Relaxed point defects in GeAs2SIn4 (I-4)

Each is one defect in a periodic cell, named by the atoms that it adds and removes. Nearby atoms may have rearranged, and its site needn't be the most stable one. Unless it was free, the lattice is the bulk crystal's, which may come from another functional.

One In vacancy (As12Ge6In23S6, charge +1), relaxed in r2SCAN+rVV10:
47
Lattice="3.047 -9.1409 -5.9882 3.047 9.1409 -5.9882 9.1409 -3.047 5.9882" pbc="T T T"
As 5.95 2.843 -9.239
As 6.166 -3.067 -8.956
S 9.112 -0.128 -8.996
In 4.545 -4.609 -7.479
In 4.521 1.443 -7.487
In 7.743 -1.605 -7.418
Ge 3.118 3.056 -6.055
As 6.092 -0.068 -6.015
Ge 9.095 2.987 -5.987
As 5.671 -6.455 -5.903
Ge 9 -3.271 -5.919
As 11.975 -0.094 -5.945
Ge 3.452 -7.709 -5.278
In 4.491 -1.621 -4.63
In 7.404 -4.824 -4.534
In 14.211 -4.194 -4.487
In 10.491 -1.702 -4.451
In 7.559 1.513 -4.504
In 4.574 4.509 -4.492
As 3.014 0.052 -3.104
As 9.07 -6.202 -3.009
S 6.018 -3.102 -3.045
S 12.206 -3.117 -3.026
As 9.124 0.013 -2.97
S 6.091 3.038 -2.92
In 1.837 -1.767 -1.689
In 4.564 -4.769 -1.631
In 7.462 -7.73 -1.532
In 10.634 -4.651 -1.532
In 7.522 -1.505 -1.502
In 10.806 -10.437 -1.368
In 4.487 1.48 -1.401
In 10.689 1.535 -1.428
In 7.684 4.627 -1.397
Ge 12.104 -6.179 -0.073
As 9.101 -3.071 -0.102
Ge 6.148 0.086 -0.011
As 3.175 -3.106 0.059
As 9.426 3.287 0.058
In 10.637 -1.484 1.3
In 7.716 1.687 1.346
In 10.536 -7.642 1.374
In 7.549 -4.544 1.41
In 4.728 -1.414 1.573
S 9.171 0.041 2.857
S 9.143 -6.045 2.987
As 6.264 -2.979 3.117

One In vacancy (As12Ge6In23S6, charge +3), loosely relaxed in r2SCAN+rVV10:
47
Lattice="3.047 -9.1409 -5.9882 3.047 9.1409 -5.9882 9.1409 -3.047 5.9882" pbc="T T T"
S 9.111 -0.088 -9.02
As 6.128 -3.178 -8.908
In 4.645 1.46 -7.578
In 4.329 -4.566 -7.467
In 7.676 -1.546 -7.488
Ge 3.21 3.089 -6.179
Ge 9.132 -3.131 -6.099
As 12.115 -0.052 -5.951
As 6.163 -0.002 -6.035
Ge 3.014 -3.035 -5.861
Ge 3.162 -8.957 -5.816
As 4.282 -6.965 -5.199
In 4.643 -1.516 -4.567
In 7.698 1.582 -4.602
In 4.586 4.568 -4.597
In 10.559 -1.619 -4.507
In 13.827 -4.519 -4.385
In 7.937 -4.392 -4.243
As 3.111 -6.148 -3.236
As 3.084 0.091 -3.098
S 6.174 3.09 -3.051
S 12.168 -3.087 -2.998
S 6.149 -2.975 -2.981
As 9.159 0.057 -3.02
As 9.183 -6.205 -2.879
In 4.905 1.314 -1.703
In 4.608 -4.575 -1.584
In 10.645 -10.589 -1.525
In 7.465 -7.743 -1.516
In 1.582 -1.331 -1.469
In 10.765 1.543 -1.528
In 10.706 -4.588 -1.421
In 7.618 -1.38 -1.428
In 7.715 4.551 -1.45
Ge 6.126 -6.052 -0.078
As 3.079 -3.001 -0.064
As 9.174 -2.983 -0.034
As 9.33 3.11 0
Ge 6.116 0.063 0.159
In 10.804 -1.417 1.274
In 7.641 -4.549 1.388
In 7.713 1.644 1.422
In 10.534 -7.561 1.471
In 4.568 -1.503 1.526
S 9.177 -0.029 2.895
S 9.167 -5.949 3.009
As 6.156 -3.063 2.975

One In vacancy (As12Ge6In23S6, charge -1), loosely relaxed in r2SCAN+rVV10:
47
Lattice="3.047 -9.1409 -5.9882 3.047 9.1409 -5.9882 9.1409 -3.047 5.9882" pbc="T T T"
As 6.007 -2.951 -9.112
S 9.068 0.007 -9.036
In 4.527 -4.562 -7.527
In 7.612 -1.635 -7.49
In 4.544 1.506 -7.485
As 12.302 -0.286 -6.1
Ge 9.085 2.977 -6.065
Ge 9.072 -3.155 -5.995
As 6.063 -0.076 -6.017
As 5.874 -6.247 -5.932
In 13.899 -4.016 -4.682
Ge 4.362 -7.993 -4.634
In 7.528 -4.685 -4.568
In 4.49 -1.602 -4.569
In 10.587 -1.602 -4.552
In 7.567 1.511 -4.558
In 4.505 4.634 -4.59
As 3.112 -6.287 -3.148
As 3.065 0.031 -3.058
As 9.134 -6.157 -3.024
S 6.057 -3.08 -3.016
As 9.12 0.007 -3.03
S 6.029 3.062 -3.039
As 9.099 6.023 -2.977
S 12.053 -3.026 -2.918
In 7.656 -7.72 -1.47
In 4.493 -4.615 -1.535
In 7.572 -1.508 -1.481
In 1.215 -1.13 -1.535
In 10.668 1.54 -1.493
In 10.597 -4.609 -1.433
In 4.531 1.526 -1.447
In 7.59 4.485 -1.424
As 2.898 -2.89 -0.136
Ge 12.211 0.025 -0.084
Ge 12.131 -6.153 -0.045
As 9.071 -3.059 0.023
Ge 6.116 0.05 -0.016
As 9.284 3.131 0.068
In 10.657 -7.739 1.369
In 7.505 -4.654 1.424
In 4.593 -1.498 1.417
In 10.696 -1.469 1.39
In 7.711 1.499 1.444
S 9.125 -6.121 2.909
S 9.138 -0.124 3.027
In 7.95 -2.166 4.687

One In vacancy (As12Ge6In23S6, charge -3), loosely relaxed in r2SCAN+rVV10:
47
Lattice="3.047 -9.1409 -5.9882 3.047 9.1409 -5.9882 9.1409 -3.047 5.9882" pbc="T T T"
As 6.086 -3.016 -9.022
S 9.171 -0.084 -8.992
In 4.626 1.624 -7.57
In 7.706 -1.559 -7.49
In 4.634 -4.591 -7.422
Ge 9.083 -3.124 -5.959
As 6.083 -0.02 -6.045
As 12.184 -0.027 -5.996
Ge 3.076 3.019 -6.023
As 5.811 -6.33 -5.857
Ge 3.481 -8.553 -5.488
In 7.497 -4.712 -4.657
In 13.932 -4.336 -4.683
In 10.612 -1.567 -4.55
In 4.485 -1.535 -4.578
In 7.628 1.539 -4.583
In 4.552 4.581 -4.56
As 3.18 -6.3 -3.293
As 9.096 -6.129 -3.025
S 6.064 -3.066 -3.045
S 12.161 -3.035 -3.002
As 3.031 -0.021 -2.954
As 9.125 0.006 -2.997
S 6.108 3.056 -3.007
In 4.456 -4.678 -1.6
In 7.549 -7.702 -1.498
In 10.662 -4.603 -1.5
In 7.542 -1.509 -1.472
In 10.704 1.521 -1.46
In 4.493 1.594 -1.403
In 7.627 4.592 -1.437
In 10.851 -10.789 -1.284
In 1.366 -1.299 -1.203
Ge 6.059 -6.092 -0.098
Ge 12.148 -6.14 -0.049
As 9.116 -3.059 -0.017
As 3.071 -3.042 -0.034
Ge 6.049 0.02 -0.021
As 9.219 3.094 0.037
In 7.556 -4.631 1.438
In 7.616 1.504 1.428
In 10.694 -7.646 1.514
In 4.616 -1.526 1.518
In 10.707 -1.521 1.452
S 9.128 -6.045 3.011
S 9.153 0.006 2.966
As 6.185 -3.048 3.053

One In vacancy (As12Ge6In23S6, charge +2, atomic moments summing to 0.6 μB), loosely relaxed in r2SCAN+rVV10:
47
Lattice="3.047 -9.1409 -5.9882 3.047 9.1409 -5.9882 9.1409 -3.047 5.9882" pbc="T T T"
S 9.078 -0.155 -9.01
As 6.038 -3.288 -8.795
In 4.691 1.53 -7.619
In 7.639 -1.626 -7.482
In 4.377 -4.929 -7.162
Ge 3.218 3.101 -6.165
Ge 9.148 -3.129 -6.057
As 6.157 0.002 -6.062
As 12.15 -0.035 -5.968
Ge 3.192 -8.848 -5.855
As 4.594 -6.957 -5.089
In 4.584 -1.5 -4.611
In 7.698 1.581 -4.627
In 10.592 -1.584 -4.512
In 4.546 4.597 -4.537
In 13.952 -4.497 -4.356
In 7.883 -4.403 -4.246
As 3.105 -6.052 -3.314
As 3.052 0.09 -3.102
S 6.174 3.08 -3.054
S 6.105 -2.954 -2.996
S 12.207 -3.045 -3.019
As 9.157 0.07 -3.023
As 9.148 -6.207 -2.883
In 4.864 1.323 -1.706
In 4.58 -4.597 -1.601
In 10.636 -10.687 -1.531
In 7.453 -7.794 -1.53
In 10.688 -4.54 -1.48
In 10.763 1.553 -1.52
In 7.579 -1.353 -1.448
In 1.568 -1.332 -1.43
In 7.706 4.537 -1.443
Ge 6.133 -6.058 -0.109
As 3.063 -3.028 -0.059
As 9.152 -2.96 -0.064
Ge 12.182 -6.05 -0.034
As 9.365 3.148 0.027
Ge 6.11 0.108 0.167
In 10.767 -1.393 1.282
In 10.557 -7.445 1.399
In 7.632 -4.544 1.365
In 4.556 -1.506 1.491
In 7.747 1.667 1.453
As 6.106 -3.083 2.942
S 9.14 -0.057 2.91
S 9.151 -5.931 3.004

One In vacancy (As12Ge6In23S6, charge -2, atomic moments summing to 0.6 μB), relaxed in r2SCAN+rVV10:
47
Lattice="3.047 -9.1409 -5.9882 3.047 9.1409 -5.9882 9.1409 -3.047 5.9882" pbc="T T T"
As 6.119 -3.04 -9.055
S 9.132 -0.1 -9.002
In 4.566 1.522 -7.56
In 4.571 -4.561 -7.496
In 7.689 -1.605 -7.474
Ge 3.092 3.02 -6.053
Ge 9.094 3.013 -6.062
Ge 9.063 -3.182 -5.962
As 6.051 -0.065 -6.028
As 12.147 -0.125 -6.031
As 5.803 -6.308 -5.93
Ge 3.763 -7.945 -5.163
In 14.183 -4.265 -4.787
In 7.479 -4.728 -4.591
In 4.43 -1.558 -4.554
In 7.588 1.507 -4.573
In 4.587 4.536 -4.558
In 10.587 -1.627 -4.53
As 3.053 -6.243 -3.257
S 12.213 -3.085 -3.067
As 9.093 -6.15 -3.021
S 6.042 -3.068 -3.042
As 9.114 -0.015 -3.01
S 6.093 3.015 -2.976
S 12.146 3.056 -3.011
As 2.925 -0.057 -2.931
In 4.499 -4.662 -1.592
In 7.542 -7.73 -1.517
In 10.665 -4.589 -1.528
In 7.543 -1.509 -1.471
In 10.671 1.505 -1.46
In 4.478 1.495 -1.438
In 7.663 4.575 -1.427
In 11.037 -10.773 -1.238
In 1.18 -1.299 -1.172
Ge 12.119 -6.143 -0.061
As 9.107 -3.07 -0.034
As 3.048 -3.026 -0.04
Ge 6.066 0.021 -0.004
As 9.295 3.145 0.059
In 10.581 -7.639 1.419
In 7.539 -4.622 1.44
In 10.71 -1.523 1.408
In 7.645 1.553 1.386
In 4.649 -1.541 1.536
S 9.168 0.014 2.913
As 6.247 -3.022 3.11

One Ge vacancy (As12Ge5In24S6, charge +2), relaxed in r2SCAN+rVV10:
47
Lattice="3.047 -9.1409 -5.9882 3.047 9.1409 -5.9882 9.1409 -3.047 5.9882" pbc="T T T"
As 6.143 -2.984 -9
S 9.064 -0.014 -9.045
As 6.017 2.978 -8.984
In 4.517 -4.511 -7.489
In 7.634 -1.506 -7.395
In 4.505 1.493 -7.394
As 6.021 -6.146 -6.06
Ge 9.084 -3.102 -5.995
As 12.179 -0.063 -5.966
Ge 9.143 3.02 -5.964
As 6.042 -0.025 -5.923
In 4.413 -7.692 -4.638
In 13.829 -4.503 -4.598
In 7.576 -4.616 -4.527
In 4.499 -1.591 -4.477
In 10.587 -1.592 -4.52
In 7.62 1.522 -4.517
In 4.562 4.551 -4.522
S 12.255 -3.052 -3.061
As 9.147 -6.106 -3.003
S 6.086 -3.065 -2.985
As 3.004 0.046 -2.97
As 9.156 0.009 -2.994
S 6.096 3.057 -2.995
In 7.582 -7.625 -1.515
In 4.59 -4.625 -1.499
In 10.703 -4.585 -1.487
In 7.621 -1.51 -1.462
In 4.622 1.506 -1.47
In 10.724 1.525 -1.492
In 7.587 4.614 -1.481
In 10.734 -10.791 -1.358
In 1.498 -1.384 -1.326
As 9.207 3.107 -0.05
Ge 12.164 -6.093 -0.009
As 9.181 -3.037 -0.029
Ge 6.16 0.041 -0.02
Ge 12.191 0.032 -0.008
As 3.073 -3.01 0.056
In 7.674 -4.614 1.421
In 10.677 -1.462 1.448
In 10.673 -7.597 1.458
In 4.677 -1.443 1.484
In 7.657 1.538 1.47
As 6.177 -3.087 2.997
S 9.204 -6.005 3.065
S 9.14 -0.067 3.057

One Ge vacancy (As12Ge5In24S6, charge -2), loosely relaxed in r2SCAN+rVV10:
47
Lattice="3.047 -9.1409 -5.9882 3.047 9.1409 -5.9882 9.1409 -3.047 5.9882" pbc="T T T"
As 6.034 -2.884 -9.108
S 9.216 -0.092 -8.902
In 4.571 -4.49 -7.526
In 7.644 -1.63 -7.434
In 4.576 1.582 -7.441
As 5.927 -6.176 -5.987
As 12.352 -0.224 -6.021
As 6.092 -0.035 -5.986
Ge 3.07 3.1 -6.009
Ge 9.102 -3.135 -5.926
In 4.38 -8.197 -4.72
In 13.886 -3.968 -4.684
In 7.632 1.543 -4.551
In 4.539 4.687 -4.584
In 7.552 -4.68 -4.534
In 4.511 -1.56 -4.535
In 10.618 -1.55 -4.52
As 3.117 -6.246 -3.122
As 9.161 -6.136 -2.977
S 6.083 -3.063 -2.988
As 9.147 0.043 -2.981
As 3.109 0.081 -3.004
S 6.091 3.114 -3.044
As 9.111 6.03 -2.995
S 12.088 -2.982 -2.88
In 4.497 -4.627 -1.513
In 4.601 1.616 -1.453
In 10.713 1.588 -1.461
In 7.713 -7.729 -1.414
In 10.631 -4.574 -1.394
In 7.579 -1.476 -1.443
In 7.611 4.537 -1.402
In 1.303 -0.918 -1.301
Ge 6.102 -6.14 -0.075
As 2.951 -2.882 -0.139
Ge 12.155 -6.128 -0.003
Ge 6.115 0.085 0.012
As 9.094 -3.024 0.061
As 9.293 3.163 0.095
In 4.614 -1.508 1.439
In 10.676 -7.666 1.479
In 7.557 -4.659 1.465
In 10.709 -1.439 1.459
In 7.728 1.519 1.475
S 9.176 -6.039 3
S 9.149 -0.069 3.064
In 7.884 -2.174 4.728

One Ge vacancy (As12Ge5In24S6, charge -4), relaxed in r2SCAN+rVV10:
47
Lattice="3.047 -9.1409 -5.9882 3.047 9.1409 -5.9882 9.1409 -3.047 5.9882" pbc="T T T"
As 6.089 -2.927 -9.122
S 9.174 -0.041 -8.95
In 4.635 -4.465 -7.519
In 7.661 -1.591 -7.473
In 4.562 1.577 -7.51
As 5.983 -6.139 -5.977
Ge 9.134 -3.086 -5.962
As 12.263 -0.134 -6.038
As 6.059 -0.036 -6.002
Ge 3.074 3.054 -6.003
In 4.214 -8.062 -4.91
In 14.1 -4.085 -4.901
In 7.585 -4.615 -4.562
In 7.627 1.528 -4.57
In 4.591 4.612 -4.567
In 4.438 -1.501 -4.492
In 10.646 -1.534 -4.525
As 3.1 -6.187 -3.143
As 9.138 -6.103 -2.983
S 6.069 -3.044 -2.993
S 12.13 -3.011 -2.962
As 9.103 -0.006 -2.981
S 6.109 3.045 -3.009
S 12.134 2.991 -3.038
As 2.947 -0.031 -2.855
In 4.513 -4.647 -1.494
In 7.645 -7.701 -1.429
In 10.673 -4.552 -1.436
In 7.553 -1.495 -1.408
In 4.554 1.538 -1.442
In 10.655 1.523 -1.441
In 7.655 4.579 -1.436
In 11.213 -10.953 -1.137
In 1.078 -1.275 -1.079
Ge 6.101 -6.119 -0.057
Ge 12.169 -6.121 -0.012
As 3.082 -2.995 -0.038
As 9.104 -3.046 0.062
Ge 6.059 0.031 0.055
As 9.253 3.146 0.065
In 10.624 -7.646 1.443
In 7.667 1.56 1.412
In 7.515 -4.62 1.506
In 10.733 -1.487 1.495
In 4.648 -1.579 1.562
S 9.212 0.102 2.936
As 6.237 -3.006 3.149

One Ge vacancy (As12Ge5In24S6, charge -1, atomic moments summing to 0.6 μB), relaxed in r2SCAN+rVV10:
47
Lattice="3.047 -9.1409 -5.9882 3.047 9.1409 -5.9882 9.1409 -3.047 5.9882" pbc="T T T"
As 6.075 -2.991 -8.997
As 6.109 2.965 -9.041
S 9.16 -0.093 -8.918
In 4.546 -4.567 -7.458
In 7.652 -1.626 -7.382
In 4.555 1.581 -7.405
As 12.351 -0.275 -6.042
As 6.079 -0.032 -5.968
Ge 3.068 3.127 -6.002
As 5.88 -6.287 -5.944
Ge 9.083 -3.168 -5.897
In 4.237 -8.128 -4.58
In 4.564 4.668 -4.558
In 7.511 -4.724 -4.52
In 14.042 -4.086 -4.534
In 4.505 -1.577 -4.531
In 10.63 -1.594 -4.507
In 7.629 1.539 -4.538
As 9.157 -6.142 -2.974
S 6.087 -3.055 -2.984
As 9.182 0.048 -2.992
As 3.084 0.07 -3.019
S 6.104 3.109 -3.02
As 9.104 6.06 -3.048
S 12.16 -3.007 -2.903
In 4.504 -4.569 -1.491
In 7.611 -1.467 -1.458
In 4.591 1.582 -1.459
In 10.723 1.611 -1.464
In 7.695 -7.746 -1.433
In 10.658 -4.581 -1.421
In 1.23 -1.017 -1.435
In 7.624 4.59 -1.42
Ge 6.082 -6.145 -0.084
As 2.917 -2.835 -0.113
Ge 12.146 -6.139 -0.001
As 9.124 -3.023 0.029
Ge 6.163 0.115 -0.009
As 9.358 3.257 0.077
In 10.652 -7.678 1.45
In 7.55 -4.637 1.411
In 4.613 -1.438 1.412
In 10.717 -1.434 1.434
In 7.753 1.6 1.444
S 9.155 -6.031 2.961
S 9.146 -0.046 3.018
In 7.939 -2.058 4.547

One Ge vacancy (As12Ge5In24S6, charge -3, atomic moments summing to 0.6 μB), relaxed in r2SCAN+rVV10:
47
Lattice="3.047 -9.1409 -5.9882 3.047 9.1409 -5.9882 9.1409 -3.047 5.9882" pbc="T T T"
As 6.066 -2.909 -9.112
S 9.186 -0.058 -8.933
In 4.606 -4.479 -7.521
In 7.658 -1.609 -7.453
In 4.57 1.576 -7.474
As 5.959 -6.156 -5.985
As 12.296 -0.167 -6.021
As 6.08 -0.037 -5.994
Ge 3.072 3.073 -6.008
Ge 9.121 -3.113 -5.945
In 4.299 -8.129 -4.818
In 13.99 -4.022 -4.777
In 7.635 1.534 -4.561
In 4.562 4.641 -4.574
In 7.571 -4.649 -4.55
In 4.474 -1.528 -4.514
In 10.633 -1.548 -4.517
As 3.104 -6.218 -3.137
As 9.153 -6.122 -2.984
S 6.075 -3.056 -2.994
As 9.127 0.016 -2.978
S 6.105 3.077 -3.025
S 12.113 -3.007 -2.919
As 3.029 0.022 -2.925
As 9.192 6.091 -2.916
In 4.502 -4.639 -1.511
In 10.69 1.558 -1.453
In 7.672 -7.709 -1.429
In 10.651 -4.57 -1.41
In 7.565 -1.486 -1.426
In 4.58 1.577 -1.449
In 7.636 4.556 -1.421
In 11.064 -11.133 -1.19
In 1.189 -1.085 -1.189
Ge 6.099 -6.122 -0.066
As 3.013 -2.949 -0.086
Ge 12.165 -6.129 -0.005
Ge 6.086 0.057 0.032
As 9.101 -3.034 0.061
As 9.277 3.152 0.078
In 7.703 1.537 1.438
In 10.645 -7.652 1.464
In 7.534 -4.631 1.485
In 4.624 -1.542 1.494
In 10.723 -1.464 1.479
S 9.13 -6.09 2.975
S 9.182 0.024 2.997

One As vacancy (As11Ge6In24S6, charge +1), relaxed in r2SCAN+rVV10:
47
Lattice="3.047 -9.1409 -5.9882 3.047 9.1409 -5.9882 9.1409 -3.047 5.9882" pbc="T T T"
As 6.115 -3.015 -9.053
S 9.095 0.029 -8.993
As 6.087 3 -8.984
In 4.637 -4.563 -7.538
In 7.205 -1.138 -7.423
In 4.977 1.091 -7.397
Ge 8.906 -2.771 -6.074
Ge 3.298 2.78 -6.071
As 6.14 -6.057 -6.015
As 6.068 6.088 -5.976
In 4.587 -7.581 -4.578
In 13.688 -4.571 -4.59
In 7.644 -4.456 -4.567
In 10.646 -1.521 -4.588
In 4.536 4.491 -4.559
In 4.292 -1.719 -4.358
In 7.903 1.74 -4.26
As 9.137 -6.051 -3.064
S 12.183 -3.053 -3.037
S 6.054 -3.04 -2.965
As 9.126 6.111 -2.971
As 9.173 -0.081 -2.901
As 3.044 0.052 -2.93
S 6.1 3.071 -2.944
In 10.73 -10.655 -1.496
In 7.623 -7.617 -1.537
In 4.507 -4.588 -1.468
In 10.668 -4.56 -1.514
In 1.468 -1.507 -1.42
In 7.558 -1.545 -1.366
In 10.835 1.394 -1.41
In 4.654 1.503 -1.393
In 7.494 4.737 -1.402
Ge 6.082 -6.11 -0.115
Ge 12.192 -6.14 -0.142
As 9.138 3.037 -0.109
Ge 12.179 -12.151 0.011
As 9.17 -9.111 -0.044
As 9.118 -3.121 0.036
Ge 6.085 -0.025 0.075
In 10.709 -1.523 1.406
In 7.626 1.536 1.419
In 10.715 -7.604 1.466
In 7.533 -4.638 1.499
In 4.54 -1.513 1.497
S 9.188 0.017 2.93
S 9.156 -6.114 2.985

One As vacancy (As11Ge6In24S6, charge +3), relaxed in r2SCAN+rVV10:
47
Lattice="3.047 -9.1409 -5.9882 3.047 9.1409 -5.9882 9.1409 -3.047 5.9882" pbc="T T T"
As 6.048 -3.04 -9.085
In 4.292 1.843 -7.764
In 7.874 -1.802 -7.743
In 4.63 -4.605 -7.49
Ge 9.101 2.952 -6.101
As 6.126 -6.096 -5.993
Ge 3.035 2.958 -5.854
Ge 9.085 -2.967 -5.839
In 4.574 -7.681 -4.618
In 13.704 -4.481 -4.6
In 10.662 -1.389 -4.578
In 4.597 4.542 -4.554
In 7.581 -4.559 -4.483
In 4.289 -1.766 -4.286
In 7.892 1.753 -4.206
S 6.115 -9.148 -3.05
As 3.106 -6.082 -3.097
S 12.134 -3.004 -3.064
As 9.146 -6.075 -3.01
S 12.204 3.006 -3.015
As 9.117 6.082 -2.981
S 6.061 -3.07 -2.933
As 3.059 0.045 -2.918
As 9.186 -0.044 -2.861
S 6.101 3.109 -2.922
In 10.71 -10.673 -1.522
In 7.652 -7.642 -1.501
In 10.639 -4.528 -1.487
In 1.471 -1.54 -1.459
In 4.527 -4.609 -1.423
In 7.573 -1.543 -1.374
In 4.663 1.519 -1.398
In 10.754 1.526 -1.372
In 7.571 4.68 -1.366
Ge 12.25 -6.053 -0.189
As 9.223 -9.107 -0.044
As 9.062 -3.151 0.048
As 3.041 -3.043 -0.009
Ge 6.129 0.009 0.037
As 9.132 3.066 0
In 10.745 -7.513 1.386
In 4.631 -1.526 1.426
In 7.494 -4.692 1.497
In 10.599 -1.62 1.485
In 7.624 1.523 1.471
S 9.175 0.008 2.97
Ge 9.133 -3.034 5.923

One As vacancy (As11Ge6In24S6, charge -1), relaxed in r2SCAN+rVV10:
47
Lattice="3.047 -9.1409 -5.9882 3.047 9.1409 -5.9882 9.1409 -3.047 5.9882" pbc="T T T"
As 6.092 -3.055 -9.113
In 7.185 -1.117 -7.57
In 4.954 1.098 -7.547
In 4.597 -4.434 -7.439
Ge 8.903 -2.728 -6.12
Ge 3.243 2.727 -6.101
As 6.15 -5.985 -5.966
As 6.081 6.029 -5.984
Ge 3.361 -2.73 -5.889
Ge 8.852 2.711 -5.87
In 4.581 -7.561 -4.595
In 13.668 -4.588 -4.638
In 10.67 -1.441 -4.643
In 4.522 4.426 -4.58
In 7.683 -4.383 -4.499
In 7.207 1.028 -4.454
In 5.006 -1.072 -4.449
S 6.1 -9.088 -3.068
S 12.143 -3.058 -3.122
As 3.05 -6.084 -3.036
As 9.152 -6.017 -2.978
S 6.061 3.032 -2.968
S 12.193 3.003 -2.966
As 9.114 6.101 -2.975
S 6.113 -3.07 -2.87
As 9.16 -0.086 -2.947
As 3.058 0.013 -2.928
In 10.726 -10.645 -1.494
In 7.555 -7.552 -1.461
In 4.593 -4.688 -1.412
In 10.756 -4.562 -1.417
In 7.669 -1.594 -1.35
In 1.509 -1.519 -1.429
In 10.777 1.351 -1.44
In 4.576 1.541 -1.397
In 7.439 4.707 -1.449
As 9.083 3.016 -0.114
Ge 12.187 -12.167 -0.009
As 9.263 -8.998 -0.042
Ge 6.103 -0.019 -0.005
As 9.062 -3.231 0.14
In 10.868 -7.406 1.425
In 4.572 -1.521 1.436
In 7.384 -4.817 1.518
In 10.688 -1.578 1.461
In 7.57 1.526 1.458
S 9.195 0.069 2.979

One As vacancy (As11Ge6In24S6, charge -3), relaxed in r2SCAN+rVV10:
47
Lattice="3.047 -9.1409 -5.9882 3.047 9.1409 -5.9882 9.1409 -3.047 5.9882" pbc="T T T"
As 6.061 -3.079 -8.988
S 9.189 -0.075 -8.895
In 4.768 1.759 -8.082
In 4.551 -4.574 -7.362
In 7.597 -1.554 -7.411
As 5.996 0.12 -6.166
Ge 3.207 2.928 -6.195
Ge 9.13 -3.079 -5.997
Ge 3.202 -8.943 -5.784
As 5.975 -6.211 -5.85
In 4.544 -1.524 -4.676
In 7.628 -4.613 -4.564
In 13.753 -4.506 -4.586
In 10.676 -1.538 -4.599
In 7.614 1.572 -4.644
In 4.508 4.556 -4.629
In 4.338 -7.399 -3.866
S 6.166 -2.981 -3.09
As 9.154 0.049 -3.068
As 9.102 -6.145 -2.951
S 12.119 -3.127 -3.014
As 3.066 -0.015 -3.017
S 6.061 3.043 -2.997
In 4.359 -4.783 -2.1
In 7.625 -1.48 -1.513
In 7.6 4.585 -1.484
In 10.697 -4.697 -1.393
In 4.543 1.516 -1.416
In 10.727 1.502 -1.444
In 10.731 -10.653 -1.348
In 7.58 -7.63 -1.291
In 1.518 -1.427 -1.328
Ge 5.911 -5.942 -0.18
As 3.117 -3.161 -0.117
As 9.147 -3.054 -0.021
Ge 6.085 -0.027 -0.011
As 9.133 3.025 0.008
As 9.294 -9.033 0.188
Ge 12.081 -6.281 0.159
In 7.512 -4.582 1.401
In 4.55 -1.559 1.436
In 10.779 -1.502 1.365
In 7.574 1.479 1.482
In 10.911 -7.757 2.138
As 6.133 -2.997 3.04
S 9.191 -0.018 2.961
S 9.084 -5.95 3.075

One As vacancy (As11Ge6In24S6, charge +2, atomic moments summing to 0.5 μB), relaxed in r2SCAN+rVV10:
47
Lattice="3.047 -9.1409 -5.9882 3.047 9.1409 -5.9882 9.1409 -3.047 5.9882" pbc="T T T"
As 6.056 -3.018 -9.072
As 6.112 3.003 -9.005
In 4.614 -4.575 -7.505
In 7.573 -1.487 -7.549
In 4.686 1.369 -7.446
As 6.132 -6.061 -6.005
Ge 3.124 2.899 -5.963
As 6.085 6.081 -5.995
Ge 9.052 -2.908 -5.936
In 4.582 -7.611 -4.591
In 13.69 -4.507 -4.608
In 7.615 -4.507 -4.511
In 10.674 -1.458 -4.539
In 4.553 4.537 -4.549
In 4.327 -1.671 -4.388
In 7.854 1.724 -4.306
S 6.088 -9.126 -3.033
As 9.139 -6.074 -3.037
S 6.055 -3.03 -2.974
S 12.161 -3.043 -3.031
S 6.09 3.087 -2.955
As 9.124 6.101 -2.984
As 9.153 -0.051 -2.904
As 3.053 0.061 -2.934
In 10.715 -10.672 -1.499
In 7.645 -7.64 -1.512
In 4.532 -4.589 -1.48
In 10.651 -4.563 -1.5
In 1.49 -1.524 -1.445
In 7.559 -1.544 -1.379
In 4.652 1.521 -1.399
In 10.777 1.469 -1.428
In 7.54 4.682 -1.421
Ge 6.082 -6.13 -0.132
Ge 12.2 -6.112 -0.137
As 9.139 3.051 -0.06
As 9.197 -9.117 -0.029
As 9.094 -3.128 0.032
Ge 6.1 -0.006 0.05
In 7.624 1.529 1.437
In 10.725 -7.581 1.465
In 7.517 -4.655 1.494
In 10.635 -1.554 1.463
In 4.579 -1.524 1.455
S 9.156 -6.114 2.979
S 9.164 0.02 2.961
Ge 9.155 -3.017 5.956

One As vacancy (As11Ge6In24S6, charge -2, atomic moments summing to 0.6 μB), relaxed in r2SCAN+rVV10:
47
Lattice="3.047 -9.1409 -5.9882 3.047 9.1409 -5.9882 9.1409 -3.047 5.9882" pbc="T T T"
As 6.106 -3.023 -9.049
As 6.091 3.039 -8.974
In 7.197 -1.053 -7.483
In 4.94 1.061 -7.485
In 4.562 -4.43 -7.428
Ge 8.91 -2.753 -6.124
Ge 3.244 2.761 -6.078
As 6.13 -6 -5.98
As 6.099 6.028 -5.977
Ge 3.304 -2.762 -5.863
Ge 8.906 2.736 -5.844
In 4.565 -7.56 -4.579
In 13.682 -4.593 -4.611
In 10.658 -1.47 -4.636
In 7.215 1.008 -4.574
In 7.68 -4.408 -4.515
In 4.99 -1.09 -4.521
In 4.521 4.458 -4.548
S 6.107 -9.086 -3.07
S 12.136 -3.067 -3.119
As 9.149 -6.022 -2.978
As 9.155 -0.06 -2.983
As 3.053 -0.013 -2.957
S 6.078 3.01 -2.992
S 12.197 3.011 -2.955
As 9.112 6.106 -2.979
S 6.108 -3.071 -2.899
In 10.714 -10.652 -1.484
In 7.556 -7.552 -1.462
In 7.438 4.691 -1.461
In 4.636 -4.691 -1.404
In 10.753 -4.563 -1.422
In 7.663 -1.575 -1.393
In 1.52 -1.521 -1.419
In 10.774 1.352 -1.449
In 4.564 1.532 -1.427
As 9.097 3.021 -0.107
Ge 12.185 -12.175 -0.004
As 9.242 -9.023 -0.031
Ge 6.11 -0.006 -0.023
As 9.08 -3.184 0.112
In 10.845 -7.453 1.447
In 4.581 -1.503 1.428
In 7.427 -4.773 1.501
In 10.696 -1.559 1.465
In 7.569 1.535 1.453
S 9.175 0.068 2.981
